Relaxed structures from a DFT study of an O vacancy in amorphous In-Ga-Zn oxide (In:Ga:Zn = 3:1:1)

They can include metastable forms and reference structures, such as a clean host or a free molecule. Learned potentials proposed many of the starting structures, and made any amorphous part.

A periodic cell (Ga14In42O97Zn14, charge +2), relaxed in r2SCAN:
167
Lattice="13.0071 0 0 0 13.0071 0 0 0 13.0071" pbc="T T T"
O 2.269 8.552 0.03
O 0.236 6.297 0.147
O 3.672 11.302 0.206
O 8.169 8.339 0.301
O 6.436 10.512 0.285
O 10.299 5.793 0.522
Ga 4.958 6.035 0.468
Ga 11.623 7.112 0.645
In 3.221 3.433 0.745
O 6.861 5.494 0.736
Ga 1.872 6.897 0.73
Zn 8.423 10.326 0.689
Zn 11.566 10.413 0.654
O 9.035 0.726 0.788
Ga 8.098 2.253 0.862
In 12.55 2.329 1.016
O 1.159 3.694 0.969
In 1.869 10.39 0.96
O 5.372 7.717 1.195
Ga 3.316 0.384 1.285
O 1.61 12.673 1.253
O 6.316 2.247 1.443
Ga 5.085 10.924 1.398
O 12.034 8.718 1.556
O 4.438 4.726 1.879
In 7.375 7.287 1.974
O 11.607 11.819 2.106
O 4.778 12.612 2.225
Zn 9.987 0.022 2.256
O 8.605 3.417 2.275
O 11.757 3.68 2.358
In 6.504 4.197 2.352
O 8.868 11.234 2.378
O 3.46 1.943 2.494
In 10.083 5.011 2.46
O 1.901 6.624 2.531
In 0.47 4.99 2.682
O 11.875 6.379 2.748
O 4.407 10.033 2.836
O 1.259 10.209 2.883
O 0.324 1.58 3.098
In 5.553 1.374 3.208
O 8.889 6.567 3.174
In 0.468 12.269 3.172
Ga 12.203 8.107 3.299
In 3.616 5.737 3.541
O 6.059 6.016 3.491
O 7.433 8.941 3.499
Zn 10.56 10.927 3.537
O 2.064 4.103 3.75
O 10.331 1.153 3.815
Ga 2.084 1.882 3.787
O 7.317 0.464 4.049
In 7.59 11.292 4.024
Zn 2.145 8.938 4.128
O 2.264 12.972 4.072
In 11.831 2.669 4.242
In 5.463 8.69 4.193
O 10.899 9.151 4.165
In 3.914 11.656 4.241
In 8.636 2.408 4.256
O 6.529 3.17 4.263
O 10.035 4.065 4.498
O 3.665 7.674 4.488
In 9.133 8.07 4.586
O 0.324 8.188 4.803
O 12.21 11.757 4.815
O 4.829 0.51 5.073
O 12.655 4.566 5.117
O 5.827 10.663 5.083
O 9.321 11.543 5.159
In 6.239 5.122 5.362
O 2.833 10.304 5.354
Zn 10.809 0.015 5.473
O 2.113 2.234 5.648
O 4.096 5.021 5.562
Ga 10.933 5.155 5.706
In 12.385 9.949 5.736
In 1.765 4.383 5.846
O 10.485 6.927 5.79
O 6.074 7.34 5.94
In 6.787 0.876 6.141
O 11.887 1.754 6.123
O 8.665 1.775 6.273
O 8.569 8.993 6.446
O 1.886 6.355 6.497
In 3.516 0.944 6.645
In 3.899 6.961 6.604
Ga 0.503 7.441 6.761
O 7.048 4.343 7.042
Zn 5.556 10.706 7.028
Zn 0.489 1.925 7.105
Ga 7.257 7.912 7.221
O 0.67 9.178 7.221
In 9.112 11.19 7.223
O 10.995 10.021 7.293
O 10.525 4.433 7.368
In 2.413 10.353 7.364
O 6.997 12.166 7.383
O 10.571 12.8 7.501
O 5.351 1.717 7.574
In 10.342 1.973 7.632
O 4.025 11.971 7.582
In 10.267 7.988 7.663
O 1.026 3.909 7.795
O 3.712 8.74 7.769
O 0.938 11.805 7.894
O 12.247 6.834 8.02
O 2.076 1.357 8.147
O 8.459 6.827 8.08
O 6.318 9.183 8.23
Zn 12.017 11.611 8.202
In 5.46 3.889 8.319
O 4.906 6.032 8.316
In 12.209 4.629 8.588
In 8.533 4.814 8.581
O 12.206 2.427 8.95
In 5.633 12.981 8.942
O 9.379 2.983 9.15
O 8.812 10.808 9.26
In 4.791 7.841 9.382
In 1.764 2.874 9.537
In 1.92 12.747 9.464
O 3.904 3.346 9.625
O 10.34 8.439 9.721
Ga 7.224 10.067 9.656
O 6.917 3.97 9.819
O 2.956 6.949 10.144
O 11.99 11.191 10.101
O 5.92 11.253 10.1
O 3.888 0.173 10.275
In 12.13 7.449 10.287
O 6.436 1.147 10.502
O 11.984 5.399 10.504
Zn 10.265 10.401 10.493
O 2.174 10.914 10.485
In 8.271 2.024 10.554
O 0.775 8.633 10.582
O 7.347 8.604 10.733
O 9.927 0.757 10.79
O 0.862 0.941 10.842
In 11.793 1.677 10.87
In 3.626 5.159 10.905
O 8.905 5.662 10.896
Ga 0.407 10.401 10.868
O 1.774 4.108 11.114
O 4.316 9.089 11.099
In 4.686 1.987 11.234
Ga 2.517 8.342 11.212
In 4.173 11.236 11.198
In 9.149 7.676 11.473
O 5.526 6.464 11.585
In 7.036 4.881 11.694
Zn 10.349 4.71 11.883
Zn 0.233 4.662 12.082
O 11.134 8.006 12.095
O 11.735 3.341 12.215
O 4.833 3.867 12.193
O 8.269 3.196 12.296
In 6.084 8.572 12.401
Zn 10.061 12.799 12.439
O 9.978 10.844 12.484
Zn 0.661 12.889 12.544
O 0.269 10.889 12.651
O 3.437 1.508 12.845
O 11.944 0.703 12.891
O 3.148 5.841 12.94

A periodic cell (Ga14In42O97Zn14, charge +2), relaxed in HSE06:
167
Lattice="13.0071 0 0 0 13.0071 0 0 0 13.0071" pbc="T T T"
O 2.254 8.559 0.011
O 0.255 6.256 0.213
O 3.685 11.271 0.187
O 8.18 8.325 0.303
O 6.434 10.494 0.282
Ga 4.984 6.026 0.488
O 10.342 5.774 0.554
Ga 11.635 7.106 0.633
Ga 1.897 6.913 0.73
Zn 8.416 10.325 0.685
Zn 11.569 10.403 0.658
O 9.027 0.725 0.797
In 3.251 3.416 0.77
O 6.873 5.474 0.752
Ga 8.092 2.25 0.876
In 1.883 10.403 0.935
In 12.557 2.342 1.02
O 1.19 3.664 0.957
O 5.402 7.71 1.19
O 1.62 12.666 1.243
Ga 3.308 0.397 1.309
Ga 5.09 10.932 1.387
O 6.321 2.245 1.479
O 12.001 8.689 1.57
O 4.441 4.728 1.899
In 7.392 7.279 1.976
O 11.599 11.804 2.114
O 4.774 12.62 2.214
Zn 9.979 0.019 2.267
O 8.614 3.413 2.281
O 11.778 3.676 2.369
In 6.515 4.191 2.367
O 8.854 11.228 2.394
O 3.449 1.944 2.519
In 10.098 5.006 2.481
O 1.916 6.637 2.522
In 0.49 4.999 2.595
O 11.894 6.341 2.802
O 4.441 10.056 2.841
O 1.277 10.215 2.846
O 0.314 1.57 3.111
In 5.554 1.368 3.222
O 8.921 6.582 3.157
In 0.464 12.244 3.162
Ga 12.18 8.073 3.31
In 3.595 5.736 3.539
O 6.104 5.994 3.488
O 7.43 8.917 3.508
Zn 10.547 10.899 3.529
O 10.327 1.158 3.819
Ga 2.067 1.846 3.801
O 2.018 4.144 3.753
In 7.594 11.3 4.04
O 2.255 12.95 4.046
O 7.3 0.453 4.07
Zn 2.143 8.95 4.114
In 5.469 8.706 4.194
O 10.879 9.125 4.167
In 3.92 11.664 4.232
In 8.638 2.405 4.261
In 11.832 2.671 4.253
O 6.535 3.156 4.267
O 10.03 4.059 4.504
O 3.68 7.68 4.464
In 9.114 8.055 4.595
O 0.315 8.2 4.794
O 12.215 11.727 4.806
O 4.809 0.513 5.072
O 5.843 10.668 5.079
O 12.612 4.517 5.207
O 9.317 11.528 5.169
In 6.216 5.119 5.35
O 2.851 10.314 5.335
Zn 10.825 0.001 5.463
O 4.09 5.037 5.529
O 2.116 2.241 5.646
Ga 10.905 5.147 5.729
In 12.346 9.921 5.721
In 1.707 4.389 5.828
O 10.451 6.916 5.805
O 6.066 7.347 5.929
In 6.779 0.888 6.147
O 11.867 1.74 6.128
O 8.654 1.769 6.263
O 1.878 6.353 6.481
O 8.555 8.976 6.454
In 3.889 6.964 6.565
In 3.521 0.97 6.653
Ga 0.514 7.455 6.771
O 7.021 4.356 7.025
Zn 5.564 10.746 7.019
Zn 0.451 1.94 7.143
Ga 7.234 7.905 7.226
O 0.668 9.2 7.19
In 9.121 11.18 7.223
O 10.985 9.995 7.286
In 2.403 10.379 7.326
O 10.491 4.476 7.409
O 6.989 12.191 7.39
O 10.574 12.773 7.497
O 5.344 1.728 7.567
In 10.32 1.925 7.635
O 4.017 11.994 7.573
In 10.238 7.974 7.664
O 3.66 8.737 7.733
O 1.011 3.921 7.8
O 0.958 11.814 7.916
O 12.252 6.846 8.013
O 8.434 6.82 8.088
O 2.074 1.381 8.159
O 6.291 9.177 8.236
Zn 12.033 11.581 8.2
In 5.474 3.933 8.333
O 4.897 6.065 8.277
In 8.519 4.8 8.54
In 12.192 4.626 8.585
O 12.145 2.433 8.93
In 5.625 13.001 8.942
O 9.281 2.932 9.079
O 8.794 10.797 9.242
In 4.731 7.866 9.325
In 1.851 2.945 9.484
In 1.923 12.771 9.476
O 3.949 3.375 9.635
O 10.336 8.428 9.714
Ga 7.203 10.07 9.654
O 6.919 4.051 9.818
O 11.992 11.15 10.091
O 5.909 11.27 10.09
O 2.971 6.933 10.16
O 3.891 0.184 10.279
In 12.133 7.463 10.25
O 6.433 1.182 10.477
O 12.022 5.419 10.487
Zn 10.251 10.409 10.484
O 2.171 10.942 10.502
In 8.282 2.012 10.567
O 0.786 8.63 10.57
O 9.954 0.788 10.806
O 0.837 0.913 10.845
O 7.372 8.639 10.759
In 11.822 1.69 10.87
O 8.935 5.675 10.942
Ga 0.417 10.396 10.868
In 3.66 5.171 10.95
O 1.804 4.119 11.085
O 4.318 9.082 11.069
Ga 2.524 8.338 11.205
In 4.169 11.232 11.185
In 4.697 1.986 11.252
In 9.158 7.688 11.474
O 5.545 6.439 11.619
In 7.079 4.899 11.706
Zn 10.41 4.754 11.888
Zn 0.272 4.664 12.062
O 11.153 7.968 12.072
O 11.771 3.35 12.201
O 4.81 3.849 12.218
O 8.216 3.164 12.295
In 6.093 8.557 12.396
Zn 10.071 12.816 12.449
O 9.978 10.851 12.485
Zn 0.644 12.878 12.547
O 0.267 10.874 12.65
O 11.952 0.729 12.913
O 3.469 1.503 12.868
O 3.171 5.86 12.955

A periodic cell (Ga14In42O97Zn14, charge +2), relaxed in r2SCAN:
167
Lattice="13.0071 0 0 0 13.0071 0 0 0 13.0071" pbc="T T T"
O 0.253 6.302 0.11
O 2.326 8.488 0.076
O 3.638 11.212 0.115
O 8.178 8.357 0.304
O 6.433 10.514 0.326
Ga 4.931 6.045 0.408
O 10.325 5.879 0.528
Zn 11.616 10.373 0.621
In 3.202 3.441 0.707
O 6.814 5.495 0.697
Ga 11.693 7.166 0.673
Zn 8.439 10.338 0.711
O 9.047 0.746 0.769
Ga 8.089 2.26 0.839
Ga 1.871 6.848 0.772
In 12.553 2.374 1.01
O 1.162 3.737 1.012
In 1.854 10.327 0.954
O 5.355 7.718 1.151
O 1.598 12.669 1.207
Ga 3.279 0.414 1.275
O 6.309 2.243 1.434
Ga 5.024 10.917 1.375
O 12.299 8.748 1.538
O 4.397 4.744 1.838
In 7.347 7.282 1.942
O 11.613 11.782 2.071
O 8.586 3.454 2.231
O 4.722 12.607 2.17
Zn 9.966 12.981 2.236
In 6.46 4.204 2.325
O 11.746 3.718 2.356
In 10.079 5.046 2.44
O 8.857 11.263 2.369
O 3.455 1.957 2.475
O 1.913 6.592 2.573
In 0.452 4.998 2.77
O 11.896 6.452 2.776
O 4.378 10.043 2.858
O 1.383 10.284 2.918
O 0.315 1.608 3.06
In 0.45 12.309 3.088
In 5.54 1.337 3.18
O 8.751 6.456 3.206
Ga 12.195 8.203 3.356
O 5.959 6.027 3.483
O 7.406 8.933 3.469
In 3.621 5.719 3.579
Zn 10.628 10.938 3.631
O 10.307 1.172 3.752
Ga 2.073 1.933 3.759
O 2.063 4.068 3.812
O 10.678 9.084 3.824
O 7.306 0.451 4.025
In 7.566 11.263 3.986
O 2.225 12.997 4.043
In 8.621 2.443 4.194
In 11.811 2.659 4.222
O 6.519 3.178 4.233
In 5.469 8.645 4.184
Zn 2.139 8.947 4.18
In 3.797 11.61 4.266
O 10.037 4.068 4.478
O 3.656 7.716 4.538
In 9.104 8.024 4.545
O 12.193 11.844 4.771
O 0.248 8.456 4.929
O 4.828 0.454 5.045
O 12.644 4.562 5.068
O 5.779 10.634 5.076
O 9.284 11.58 5.14
Zn 10.681 0.072 5.442
In 6.269 5.127 5.354
O 2.513 10.438 5.502
O 2.048 2.156 5.644
O 4.123 4.992 5.578
Ga 10.934 5.177 5.666
O 10.493 6.937 5.745
In 1.667 4.342 5.911
O 6.14 7.312 5.939
In 12.977 10.436 6.03
In 6.868 0.858 6.114
O 11.938 1.703 6.088
O 8.734 1.792 6.203
O 1.847 6.439 6.28
O 8.629 9.017 6.421
In 3.607 1.002 6.616
In 3.894 6.866 6.64
Zn 0.592 0.987 6.708
Ga 0.539 7.576 6.747
O 7.09 4.322 7.022
Zn 5.709 10.697 7.012
Ga 7.327 7.914 7.207
O 11.139 10.106 7.193
In 9.161 11.154 7.19
O 10.59 4.429 7.333
O 7.049 12.173 7.38
O 5.425 1.69 7.539
O 0.876 9.226 7.493
O 0.654 12.145 7.534
O 10.475 12.894 7.498
In 10.425 2.078 7.588
In 10.368 8.081 7.592
In 2.698 10.234 7.595
O 4.086 11.925 7.585
O 3.883 8.582 7.84
O 1.179 4.298 7.93
O 12.27 6.945 7.985
O 2.119 1.349 8.061
O 8.549 6.843 8.051
O 6.414 9.201 8.205
In 5.492 3.836 8.308
O 4.935 5.93 8.316
Zn 11.829 11.762 8.293
In 12.254 4.744 8.564
In 8.562 4.833 8.552
In 5.664 12.953 8.941
O 12.323 2.582 9.035
O 9.427 3.006 9.134
O 8.874 10.815 9.248
In 1.881 12.779 9.339
In 1.59 2.873 9.388
In 4.92 7.664 9.491
O 3.869 3.262 9.552
Ga 7.278 10.073 9.641
O 10.365 8.461 9.705
O 6.963 3.962 9.788
O 2.205 10.827 9.965
O 2.982 6.846 10.118
O 12.045 11.126 10.066
O 5.945 11.23 10.106
O 3.859 0.118 10.245
In 12.141 7.501 10.308
O 6.422 1.172 10.462
In 8.275 2.039 10.515
O 11.995 5.461 10.503
Zn 10.298 10.377 10.526
O 0.859 8.57 10.642
O 7.366 8.61 10.727
Ga 0.513 10.351 10.744
O 0.794 0.818 10.763
O 9.942 0.777 10.776
In 3.535 5.021 10.831
In 11.784 1.741 10.876
O 8.911 5.684 10.911
O 1.748 3.926 11.133
O 4.292 9.043 11.081
In 4.123 11.173 11.098
In 4.625 1.958 11.18
Ga 2.573 8.162 11.28
O 5.565 6.512 11.504
In 9.173 7.688 11.492
In 7.029 4.88 11.661
Zn 10.366 4.768 11.893
Zn 0.252 4.674 12.048
O 4.824 3.867 12.126
O 11.152 8.089 12.13
O 11.722 3.391 12.232
O 8.245 3.193 12.268
In 6.102 8.616 12.398
Zn 10.083 12.823 12.432
O 0.388 10.873 12.521
O 10.017 10.861 12.485
Zn 0.647 12.873 12.499
O 3.407 1.515 12.82
O 11.965 0.743 12.879
O 3.133 5.85 12.864

A periodic cell (Ga14In42O97Zn14, charge +2), relaxed in HSE06:
167
Lattice="13.0071 0 0 0 13.0071 0 0 0 13.0071" pbc="T T T"
O 0.254 6.316 0.11
O 2.292 8.496 0.065
O 3.673 11.214 0.103
O 8.183 8.332 0.297
O 6.447 10.494 0.262
O 10.348 5.81 0.548
Ga 4.979 6.034 0.468
Ga 11.652 7.128 0.625
Zn 11.597 10.385 0.6
In 3.235 3.448 0.74
O 6.87 5.474 0.734
Zn 8.428 10.329 0.664
O 9.02 0.726 0.776
Ga 8.102 2.263 0.846
Ga 1.877 6.845 0.765
In 1.908 10.366 0.934
In 12.575 2.384 1.022
O 1.191 3.716 1.033
O 5.406 7.711 1.187
O 1.635 12.647 1.226
Ga 3.293 0.441 1.298
Ga 5.078 10.952 1.327
O 6.335 2.252 1.459
O 12.039 8.705 1.567
O 4.438 4.737 1.894
In 7.401 7.271 1.962
O 11.624 11.79 2.071
O 4.769 12.639 2.148
Zn 10.015 0.023 2.217
O 8.625 3.428 2.252
In 6.513 4.192 2.348
O 11.767 3.676 2.394
O 8.878 11.233 2.368
O 3.463 1.962 2.506
In 10.109 5.019 2.465
O 1.902 6.556 2.554
In 0.474 4.958 2.756
O 11.915 6.364 2.799
O 4.449 10.087 2.805
O 1.294 10.214 2.843
O 0.326 1.574 3.098
O 8.94 6.597 3.146
In 0.475 12.25 3.124
In 5.574 1.363 3.195
Ga 12.196 8.098 3.314
O 6.141 5.986 3.474
O 7.446 8.933 3.489
Zn 10.562 10.898 3.483
In 3.598 5.7 3.569
O 10.329 1.158 3.783
Ga 2.081 1.877 3.786
O 2.047 4.064 3.846
O 7.32 0.447 4.047
In 7.603 11.291 4.004
O 2.263 12.955 4.009
Zn 2.163 8.962 4.126
In 8.646 2.419 4.221
In 5.479 8.716 4.152
O 10.884 9.144 4.16
In 3.926 11.677 4.204
In 11.835 2.632 4.259
O 6.554 3.15 4.252
O 3.705 7.687 4.421
O 10.036 4.055 4.495
In 9.123 8.067 4.586
O 0.318 8.277 4.81
O 12.216 11.785 4.789
O 4.841 0.515 5.049
O 12.621 4.521 5.124
O 5.85 10.672 5.054
O 9.31 11.524 5.159
In 6.255 5.128 5.342
O 2.867 10.337 5.334
Zn 10.732 0.009 5.437
O 4.14 5.03 5.537
O 2.068 2.127 5.665
Ga 10.919 5.157 5.69
In 12.363 9.983 5.712
O 10.458 6.917 5.791
In 1.643 4.338 5.91
O 6.09 7.353 5.901
In 6.853 0.89 6.128
O 11.966 1.665 6.124
O 8.741 1.762 6.223
O 1.88 6.425 6.301
In 3.902 6.964 6.534
O 8.57 8.978 6.454
In 3.628 1.021 6.658
Zn 0.631 0.981 6.785
Ga 0.583 7.539 6.796
O 7.037 4.342 7.021
Zn 5.591 10.74 6.995
Ga 7.246 7.895 7.216
O 0.706 9.312 7.222
In 9.113 11.182 7.217
O 10.992 10.023 7.264
In 2.453 10.437 7.331
O 10.559 4.451 7.368
O 7.005 12.188 7.374
O 10.549 12.814 7.495
O 5.431 1.718 7.56
In 10.439 1.989 7.611
O 4.021 11.991 7.556
In 10.262 7.99 7.65
O 3.648 8.724 7.72
O 0.85 12.146 7.66
O 1.134 4.324 7.907
O 12.278 6.948 8.004
O 2.154 1.427 8.13
O 8.463 6.809 8.061
O 4.934 6.085 8.245
O 6.298 9.172 8.215
Zn 11.987 11.626 8.182
In 5.473 3.956 8.334
In 8.539 4.793 8.517
In 12.222 4.724 8.579
In 5.67 12.997 8.948
O 12.318 2.586 9.055
O 9.348 2.944 9.057
O 8.799 10.803 9.238
In 4.708 7.85 9.315
In 1.657 2.988 9.373
In 1.921 12.851 9.429
O 3.91 3.369 9.579
Ga 7.211 10.056 9.636
O 10.331 8.433 9.708
O 6.952 4.03 9.798
O 12.03 11.087 10.022
O 2.964 6.87 10.15
O 5.899 11.245 10.061
O 2.174 10.926 10.166
O 3.9 0.168 10.26
In 12.134 7.511 10.286
O 6.435 1.198 10.473
In 8.286 2.042 10.527
O 12.001 5.475 10.494
Zn 10.269 10.398 10.471
O 0.832 8.609 10.605
O 0.774 0.802 10.847
O 9.969 0.822 10.789
O 7.373 8.637 10.751
Ga 0.484 10.391 10.794
In 11.83 1.737 10.9
In 3.604 5.093 10.92
O 8.925 5.685 10.937
O 1.788 3.993 11.121
O 4.28 9.051 11.056
In 4.117 11.193 11.091
In 4.647 1.989 11.199
Ga 2.536 8.217 11.267
In 9.156 7.69 11.475
O 5.545 6.456 11.614
In 7.062 4.902 11.687
Zn 10.394 4.77 11.89
Zn 0.267 4.693 12.027
O 11.136 8.04 12.092
O 11.767 3.391 12.232
O 4.824 3.846 12.179
O 8.237 3.181 12.269
In 6.094 8.558 12.388
Zn 10.063 12.834 12.419
O 10.001 10.87 12.456
O 0.338 10.851 12.583
Zn 0.615 12.859 12.562
O 3.436 1.533 12.846
O 11.948 0.76 12.938
O 3.161 5.828 12.939

A periodic cell (Ga14In42O97Zn14, charge +2), relaxed in r2SCAN:
167
Lattice="13.0071 0 0 0 13.0071 0 0 0 13.0071" pbc="T T T"
O 3.464 1.603 0.022
O 3.213 5.7 0.027
O 3.441 11.237 0.23
O 8.116 8.383 0.264
O 6.343 10.553 0.332
Zn 11.457 10.223 0.43
O 10.355 5.627 0.491
Ga 5.042 6.077 0.562
Ga 1.758 6.618 0.642
Ga 11.635 6.995 0.644
O 9.045 0.708 0.668
O 6.961 5.534 0.724
Zn 8.338 10.302 0.737
Ga 8.175 2.284 0.796
In 3.391 3.525 0.905
In 1.786 10.025 0.859
O 1.245 0.405 1.109
O 1.328 3.905 1.082
In 0.043 2.273 1.203
O 5.419 7.754 1.296
O 6.41 2.294 1.415
O 12.2 8.717 1.405
Ga 4.941 11.046 1.372
O 11.802 12.154 1.448
Ga 3.122 0.53 1.529
O 4.573 4.876 2.034
In 7.509 7.291 1.97
Zn 10.119 0.062 2.099
O 4.779 12.748 2.12
O 8.709 3.374 2.241
O 9.024 11.277 2.316
O 11.857 3.625 2.369
In 6.637 4.228 2.35
In 10.162 4.955 2.458
O 1.806 6.582 2.461
O 3.551 2.156 2.631
O 11.949 6.417 2.569
O 1.311 10.412 2.741
O 4.383 10.155 2.864
In 0.446 4.974 2.974
O 9.208 6.753 3.015
In 0.448 12.353 2.997
In 5.584 1.435 3.2
Ga 12.285 8.156 3.156
O 0.361 1.628 3.293
O 2.434 0.006 3.445
O 7.52 9.052 3.447
In 3.516 5.895 3.517
O 6.522 6.045 3.477
Zn 10.517 10.929 3.553
O 10.341 1.11 3.734
Ga 2.144 1.951 3.877
O 2.13 4.129 3.932
O 7.288 0.427 4.037
O 10.935 9.134 4.036
In 7.618 11.306 3.955
In 5.524 8.781 4.078
Zn 2.2 9.187 4.111
In 8.642 2.365 4.23
O 6.586 3.171 4.234
In 11.791 2.678 4.288
In 3.96 11.784 4.298
O 3.672 7.856 4.414
O 9.999 4.09 4.505
O 0.463 8.37 4.516
O 12.139 11.663 4.543
In 9.2 8.087 4.588
O 12.622 4.612 5.029
O 4.774 0.644 5.13
O 5.834 10.736 5.062
O 9.319 11.526 5.124
In 6.33 5.189 5.324
O 4.223 5.29 5.378
O 2.656 10.609 5.372
Zn 10.82 12.977 5.423
In 12.445 9.812 5.643
O 1.973 2.003 5.694
Ga 10.959 5.19 5.703
O 10.591 6.986 5.826
O 6.12 7.477 5.818
In 2.095 4.34 6.022
O 11.82 1.678 6.109
In 6.79 0.78 6.165
O 8.666 1.701 6.225
O 8.597 8.999 6.43
In 4.003 7.122 6.532
O 2.02 6.37 6.702
In 3.621 1.285 6.853
O 7.071 4.348 6.997
Zn 5.555 10.766 7.019
Zn 0.426 1.846 7.161
Ga 7.244 7.939 7.194
O 0.741 9.166 7.229
O 11.047 9.957 7.196
In 9.091 11.114 7.185
O 3.564 3.493 7.325
O 10.485 4.531 7.364
In 2.421 10.529 7.439
O 7.061 12.099 7.419
Ga 0.807 7.402 7.481
O 10.541 12.702 7.46
In 10.27 1.854 7.607
O 4.087 12.042 7.627
O 5.582 1.625 7.73
O 0.783 3.906 7.652
In 10.3 7.961 7.697
O 3.666 8.834 7.773
O 0.892 11.926 7.937
O 8.456 6.856 8.035
Zn 12.014 11.548 8.143
In 5.421 3.952 8.248
O 5.15 6.228 8.19
O 6.31 9.231 8.184
O 2.009 1.414 8.335
O 12.375 6.723 8.383
In 8.507 4.838 8.522
In 12.078 4.474 8.686
O 12.061 2.276 8.855
In 5.605 12.96 9.046
O 9.383 2.994 9.1
In 2.242 3.347 9.062
O 8.808 10.698 9.237
In 4.823 7.91 9.352
Ga 7.17 10.082 9.645
In 1.758 12.871 9.649
O 6.928 3.953 9.786
O 10.371 8.284 9.759
O 4.169 3.378 9.917
O 11.946 10.983 10.003
O 3.042 6.852 10.068
O 5.869 11.233 10.182
O 2.151 10.858 10.272
O 3.809 0.184 10.408
Zn 10.264 10.218 10.405
In 8.165 2.126 10.461
In 12.102 7.208 10.549
O 0.77 8.486 10.503
O 6.457 1.055 10.694
O 11.71 5.09 10.659
O 7.209 8.596 10.712
Ga 0.431 10.292 10.704
O 9.818 0.77 10.776
In 11.716 1.59 10.757
O 1.72 4.233 10.835
O 8.77 5.719 10.852
O 0.325 0.351 11.097
In 3.696 5.139 11.053
Ga 2.505 8.2 11.145
O 4.241 9.075 11.106
In 4.043 11.218 11.211
In 4.726 1.941 11.436
In 9.034 7.692 11.431
In 6.97 4.884 11.681
O 5.484 6.496 11.678
Zn 10.11 4.632 11.884
Zn 0.218 4.406 12.023
O 8.455 3.279 12.241
O 11.003 7.99 12.189
Zn 9.539 12.606 12.201
O 12.072 2.802 12.42
O 5.019 3.878 12.366
In 6.006 8.616 12.443
O 9.839 10.742 12.381
O 0.263 10.628 12.542
O 0.177 6.28 12.777
Zn 0.109 12.559 12.816
O 2.302 8.271 12.979
